Relaxed structures from a DFT study of the etch step (*Ge)(*Si)(*SiCl)SiCl + HCl(g) → (*Ge)(*SiCl)SiCl2 + *SiH (HCl breaking the Si-Si back bond; Ge in place of one of the site's Si neighbours) on Si(100)-(2×1), with one Cl on each dimer atom

They can include metastable forms, forms that only their symmetry keeps from distorting, and reference structures, such as a clean host or a free molecule. Many lattices were held, and may come from another functional. Learned potentials proposed many of the starting structures, and made any amorphous part.

A slab (9 Cl, 1 Ge, 17 H and 55 Si atoms), relaxed in r2SCAN+rVV10 with the first 32 atoms held:
82
Lattice="10.8715 0 0 0 10.8715 0 0 0 27.5" pbc="T T F"
H 0.805 0.805 6.004
H 6.24 0.804 6
H 1.913 1.913 6.004
H 7.35 1.914 6
H 3.523 3.523 6.004
H 8.958 3.522 6
H 4.63 4.63 6.004
H 10.068 4.632 6
H 0.804 6.24 6
H 6.241 6.241 6.004
H 1.914 7.35 6
H 7.348 7.348 6.004
H 3.522 8.958 6
H 8.959 8.959 6.004
H 4.632 10.068 6
H 10.066 10.066 6.004
Si 0 0 6.927
Si 5.436 0 6.927
Si 2.718 2.718 6.927
Si 8.154 2.718 6.927
Si 0 5.436 6.927
Si 5.436 5.436 6.927
Si 2.718 8.154 6.927
Si 8.154 8.154 6.927
Si 4.077 1.359 8.286
Si 9.513 1.359 8.286
Si 1.359 4.077 8.286
Si 6.795 4.077 8.286
Si 4.077 6.795 8.286
Si 9.513 6.795 8.286
Si 1.359 9.513 8.286
Si 6.795 9.513 8.286
Si 8.14 0.016 9.64
Si 5.454 2.703 9.64
Si 10.858 2.731 9.64
Si 8.168 5.419 9.638
Si 2.696 5.465 9.642
Si 0.031 8.133 9.641
Si 5.404 8.176 9.641
Si 2.739 10.839 9.643
Si 1.36 1.342 10.925
Si 4.077 4.091 10.922
Si 6.776 6.794 10.918
Si 9.532 9.516 10.922
Si 6.787 1.348 11.056
Si 9.525 4.087 11.05
Si 1.382 6.819 11.085
Si 4.053 9.486 11.088
Si 2.728 2.709 12.217
Si 8.149 8.156 12.211
Si 5.413 5.458 12.268
Si 0.029 10.846 12.275
Si 8.164 2.717 12.412
Si 0.003 5.467 12.436
Si 5.415 10.855 12.445
Si 2.716 8.148 12.557
Si 9.564 1.304 13.673
Si 4.003 1.407 13.691
Ge 1.426 4.034 13.737
Si 6.75 4.123 13.656
Si 9.454 6.875 13.681
Si 6.849 9.446 13.681
Si 4.142 6.715 13.842
Si 1.295 9.578 13.843
Si 0.443 2.218 14.927
Si 5.01 3.155 14.884
Si 7.705 5.878 14.879
Si 6.045 7.613 14.912
Si 10.269 8.686 14.944
Si 8.607 10.417 14.881
Si 2.2 0.582 14.97
Si 3.299 4.832 15.005
Cl 2.575 8.113 16.553
Cl 8.112 0.085 16.802
Cl 5.619 2.639 16.777
Cl 10.755 2.697 16.844
Cl 8.182 5.325 16.8
H 3.851 8.23 16.79
Cl 5.885 8.11 16.942
Cl 10.365 8.181 16.939
Cl 2.741 0.475 16.953
Cl 2.862 4.902 17.012

A slab (9 Cl, 1 Ge, 17 H and 55 Si atoms), relaxed in r2SCAN+rVV10 with the first 32 atoms held:
82
Lattice="10.8715 0 0 0 10.8715 0 0 0 27.5" pbc="T T F"
H 0.805 0.805 6.004
H 6.24 0.804 6
H 1.913 1.913 6.004
H 7.35 1.914 6
H 3.523 3.523 6.004
H 8.958 3.522 6
H 4.63 4.63 6.004
H 10.068 4.632 6
H 0.804 6.24 6
H 6.241 6.241 6.004
H 1.914 7.35 6
H 7.348 7.348 6.004
H 3.522 8.958 6
H 8.959 8.959 6.004
H 4.632 10.068 6
H 10.066 10.066 6.004
Si 0 0 6.927
Si 5.436 0 6.927
Si 2.718 2.718 6.927
Si 8.154 2.718 6.927
Si 0 5.436 6.927
Si 5.436 5.436 6.927
Si 2.718 8.154 6.927
Si 8.154 8.154 6.927
Si 4.077 1.359 8.286
Si 9.513 1.359 8.286
Si 1.359 4.077 8.286
Si 6.795 4.077 8.286
Si 4.077 6.795 8.286
Si 9.513 6.795 8.286
Si 1.359 9.513 8.286
Si 6.795 9.513 8.286
Si 8.132 0.023 9.642
Si 5.46 2.695 9.641
Si 10.851 2.74 9.641
Si 8.173 5.414 9.639
Si 2.696 5.456 9.641
Si 0.021 8.134 9.639
Si 5.413 8.176 9.641
Si 2.74 10.848 9.641
Si 1.36 1.358 10.918
Si 4.078 4.075 10.917
Si 6.793 6.795 10.918
Si 9.513 9.515 10.919
Si 6.796 1.359 11.077
Si 9.509 4.077 11.07
Si 1.358 6.797 11.069
Si 4.077 9.512 11.076
Si 0.002 0.001 12.241
Si 2.729 2.707 12.232
Si 5.437 5.432 12.239
Si 8.148 8.159 12.236
Si 5.435 0.001 12.474
Si 8.159 2.716 12.473
Si 10.85 5.456 12.453
Si 2.718 8.149 12.47
Si 9.576 1.286 13.726
Si 4.012 1.425 13.721
Ge 1.412 4.022 13.749
Si 6.733 4.14 13.718
Si 4.149 6.73 13.72
Si 9.438 6.867 13.715
Si 6.859 9.449 13.72
Si 1.294 9.573 13.717
Si 2.22 0.49 14.933
Si 4.946 3.216 14.938
Si 7.649 5.939 14.931
Si 5.942 7.652 14.928
Si 10.366 8.657 14.928
Si 8.653 10.363 14.934
Si 0.493 2.177 14.965
Si 3.258 4.943 14.96
Cl 0.016 2.657 16.904
Cl 5.451 2.705 16.864
Cl 2.775 5.433 16.898
Cl 8.149 5.442 16.862
Cl 5.441 8.144 16.864
Cl 10.866 8.158 16.862
Cl 2.739 10.861 16.864
Cl 8.162 10.858 16.868
H 2.743 8.223 18.192
Cl 2.71 8.113 19.467

A slab (9 Cl, 1 Ge, 17 H and 55 Si atoms), relaxed in r2SCAN+rVV10 with the first 32 atoms held:
82
Lattice="10.8715 0 0 0 10.8715 0 0 0 27.5" pbc="T T F"
H 0.805 0.805 6.004
H 6.24 0.804 6
H 1.913 1.913 6.004
H 7.35 1.914 6
H 3.523 3.523 6.004
H 8.958 3.522 6
H 4.63 4.63 6.004
H 10.068 4.632 6
H 0.804 6.24 6
H 6.241 6.241 6.004
H 1.914 7.35 6
H 7.348 7.348 6.004
H 3.522 8.958 6
H 8.959 8.959 6.004
H 4.632 10.068 6
H 10.066 10.066 6.004
Si 0 0 6.927
Si 5.436 0 6.927
Si 2.718 2.718 6.927
Si 8.154 2.718 6.927
Si 0 5.436 6.927
Si 5.436 5.436 6.927
Si 2.718 8.154 6.927
Si 8.154 8.154 6.927
Si 4.077 1.359 8.286
Si 9.513 1.359 8.286
Si 1.359 4.077 8.286
Si 6.795 4.077 8.286
Si 4.077 6.795 8.286
Si 9.513 6.795 8.286
Si 1.359 9.513 8.286
Si 6.795 9.513 8.286
Si 8.131 0.023 9.641
Si 5.46 2.696 9.641
Si 10.851 2.74 9.641
Si 8.173 5.414 9.639
Si 2.696 5.457 9.641
Si 0.021 8.135 9.639
Si 5.413 8.176 9.641
Si 2.74 10.848 9.641
Si 1.361 1.358 10.917
Si 4.079 4.076 10.918
Si 6.793 6.795 10.918
Si 9.512 9.515 10.918
Si 6.796 1.359 11.077
Si 9.509 4.077 11.07
Si 1.358 6.798 11.069
Si 4.077 9.512 11.077
Si 0.002 0.001 12.239
Si 2.73 2.707 12.23
Si 5.437 5.433 12.242
Si 8.149 8.159 12.235
Si 5.435 0.001 12.474
Si 8.159 2.716 12.472
Si 10.851 5.456 12.454
Si 2.717 8.15 12.471
Si 9.577 1.285 13.724
Si 4.011 1.424 13.721
Ge 1.413 4.021 13.747
Si 6.735 4.141 13.719
Si 4.148 6.733 13.722
Si 9.439 6.87 13.714
Si 6.861 9.45 13.718
Si 1.294 9.576 13.716
Si 2.221 0.49 14.937
Si 4.948 3.214 14.937
Si 7.653 5.939 14.93
Si 5.946 7.652 14.924
Si 10.371 8.656 14.931
Si 8.657 10.362 14.933
Si 0.492 2.177 14.964
Si 3.261 4.941 14.956
Cl 0.006 2.665 16.899
Cl 5.448 2.702 16.863
Cl 2.772 5.415 16.902
Cl 8.154 5.446 16.861
Cl 0.013 8.153 16.856
Cl 5.456 8.155 16.866
Cl 2.731 10.85 16.86
Cl 8.162 10.861 16.864
H 3.135 7.792 18.296
Cl 2.696 8.172 19.438

A slab (9 Cl, 1 Ge, 17 H and 55 Si atoms), relaxed in r2SCAN+rVV10 with the first 32 atoms held:
82
Lattice="10.8715 0 0 0 10.8715 0 0 0 27.5" pbc="T T F"
H 0.805 0.805 6.004
H 6.24 0.804 6
H 1.913 1.913 6.004
H 7.35 1.914 6
H 3.523 3.523 6.004
H 8.958 3.522 6
H 4.63 4.63 6.004
H 10.068 4.632 6
H 0.804 6.24 6
H 6.241 6.241 6.004
H 7.348 7.348 6.004
H 1.914 7.35 6
H 3.522 8.958 6
H 8.959 8.959 6.004
H 4.632 10.068 6
H 10.066 10.066 6.004
Si 0 0 6.927
Si 5.436 0 6.927
Si 2.718 2.718 6.927
Si 8.154 2.718 6.927
Si 0 5.436 6.927
Si 5.436 5.436 6.927
Si 2.718 8.154 6.927
Si 8.154 8.154 6.927
Si 4.077 1.359 8.286
Si 9.513 1.359 8.286
Si 1.359 4.077 8.286
Si 6.795 4.077 8.286
Si 4.077 6.795 8.286
Si 9.513 6.795 8.286
Si 1.359 9.513 8.286
Si 6.795 9.513 8.286
Si 2.727 0.007 9.635
Si 8.124 0.024 9.64
Si 5.444 2.7 9.647
Si 2.697 5.447 9.646
Si 8.201 5.401 9.642
Si 0.025 8.114 9.637
Si 5.417 8.179 9.629
Si 10.858 2.738 9.652
Si 4.057 4.066 10.948
Si 6.816 6.794 10.881
Si 9.508 9.498 10.89
Si 1.365 1.38 10.957
Si 4.085 9.553 11.029
Si 6.781 1.364 11.079
Si 9.541 4.068 11.109
Si 1.361 6.778 11.083
Si 5.455 5.451 12.194
Si 8.156 8.142 12.216
Si 10.847 10.855 12.21
Si 2.724 2.718 12.331
Si 2.717 8.213 12.387
Si 5.422 -0.001 12.48
Si 8.134 2.718 12.477
Si 0.032 5.422 12.54
Si 4.182 6.835 13.578
Si 9.504 1.21 13.685
Si 6.7 4.165 13.705
Si 9.424 6.837 13.705
Si 6.845 9.414 13.691
Si 1.272 9.563 13.673
Si 3.99 1.382 13.787
Ge 1.402 3.939 13.949
H 3.272 5.829 14.186
Si 7.624 5.944 14.935
Si 5.924 7.655 14.93
Si 10.369 8.612 14.891
Si 8.638 10.284 14.923
Si 2.161 0.419 14.979
Si 0.348 2.06 14.994
Si 5.055 3.108 15.01
Si 3.068 4.256 15.745
Cl 6.027 2.36 16.667
Cl 10.343 2.576 16.788
Cl 3.044 6.032 16.779
Cl 10.849 8.08 16.819
Cl 2.688 10.489 16.801
Cl 8.08 5.489 16.887
Cl 5.547 8.259 16.856
Cl 8.246 10.633 16.908
Cl 2.662 2.931 17.282
